Relaxed point defects in Ni9Li6P8O32 (P-1)

Each is one defect in a periodic cell, named by the atoms that it adds and removes. Nearby atoms may have rearranged, and its site needn't be the most stable one. Unless it was free, the lattice is the bulk crystal's, which may come from another functional.

One O vacancy (Li12Ni18O63P16, net moment 4 μB), relaxed in r2SCAN+U:
109
Lattice="0.0164 5.807 -9.3373 -0.0145 -5.8825 -9.3845 -10.025 11.7007 9.4091" pbc="T T T"
Ni -2.749 4.323 -13.93
O -3.362 2.609 -12.99
O -0.99 -1.524 -12.846
O -0.49 1.402 -12.634
Li -5.026 5.784 -11.666
Ni -2.259 1.422 -11.618
P -0.949 -1.556 -11.324
P -0.92 4.306 -11.279
O -1.717 3.139 -10.671
O -1.63 -0.287 -10.636
O -1.605 5.571 -10.592
O -4.022 7.241 -10.463
O -6.65 8.946 -10.374
O -4.548 4.311 -10.26
Ni -0.009 -0.024 -9.362
Ni -7.272 7.269 -9.399
Ni -2.75 4.315 -9.262
P -4.08 1.409 -8.968
P -4.067 7.245 -8.941
O -5.503 7.239 -8.379
O -3.364 0.192 -8.309
O -3.367 2.629 -8.298
O -3.343 6.032 -8.28
O -6.078 4.289 -8.199
O -1.027 -1.385 -8.15
O -0.993 4.476 -8.134
O -0.453 -4.355 -7.98
O -8.284 8.456 -7.987
O -0.492 1.419 -7.945
Ni -7.758 10.218 -7.073
Li -5.014 2.871 -7.002
Li -5.011 5.811 -6.985
Li -5.007 8.719 -6.981
Ni -2.26 1.449 -6.935
Ni -2.209 7.296 -6.932
P -0.961 -1.444 -6.629
P -0.919 4.411 -6.614
O -1.683 -2.674 -6.005
O -1.648 3.177 -5.995
O -9.518 10.201 -6.049
O -1.657 -0.236 -5.926
O -1.63 5.613 -5.913
O -4.031 1.425 -5.809
O -4.006 7.27 -5.79
O -9.017 13.126 -5.817
O -6.692 5.557 -5.734
O -6.658 8.98 -5.686
O -6.65 11.415 -5.693
O -4.529 4.348 -5.62
O -4.499 10.195 -5.579
P -5.968 4.349 -5.065
P -5.938 10.195 -5.025
Li -0.003 -0.014 -4.668
Ni -7.27 7.267 -4.742
Li -10.024 8.735 -4.651
Li -9.994 11.681 -4.676
Ni -2.749 4.362 -4.592
Li -10.012 14.555 -4.625
P -4.084 1.427 -4.286
P -4.064 7.271 -4.269
O -5.521 1.427 -3.729
O -5.502 7.268 -3.712
O -3.367 0.212 -3.613
O -3.363 2.65 -3.636
O -3.349 6.053 -3.598
O -0.985 -1.473 -3.467
O -6.017 4.344 -3.543
O -5.991 10.195 -3.501
O -8.374 6.039 -3.399
O -8.364 11.88 -3.373
O -0.487 1.442 -3.268
O -8.369 8.478 -3.342
O -8.356 14.318 -3.294
P -9.084 7.247 -2.707
P -9.077 13.084 -2.676
Ni -7.779 4.341 -2.4
Ni -7.77 10.188 -2.385
Ni -2.264 1.452 -2.254
Li -5.017 2.895 -2.335
Li -5.009 5.812 -2.33
Li -4.998 8.743 -2.309
O -9.533 10.224 -1.363
O -1.729 3.167 -1.319
O -9.504 16.094 -1.324
O -8.999 7.208 -1.185
O -9.007 13.028 -1.154
O -4.018 7.291 -1.105
O -6.672 5.573 -1.039
O -6.699 8.979 -1.001
O -6.679 11.419 -0.998
O -4.517 4.362 -0.94
P -5.95 4.358 -0.375
P -5.975 10.196 -0.337
Ni -7.249 7.259 -0.069
Ni -2.757 4.345 0.091
Ni -10.018 5.879 0.062
O -5.505 7.294 0.973
O -3.37 2.663 1.056
O -5.999 4.373 1.146
O -8.35 6.18 1.283
O -8.409 11.902 1.328
P -9.003 7.539 1.974
P -9.075 13.184 2.012
Ni -7.815 10.126 2.299
Li -5.001 5.837 2.369
O -9.542 10.23 3.325
O -9.036 13.152 3.535
O -6.673 9.005 3.66
Ni -7.283 7.302 4.625
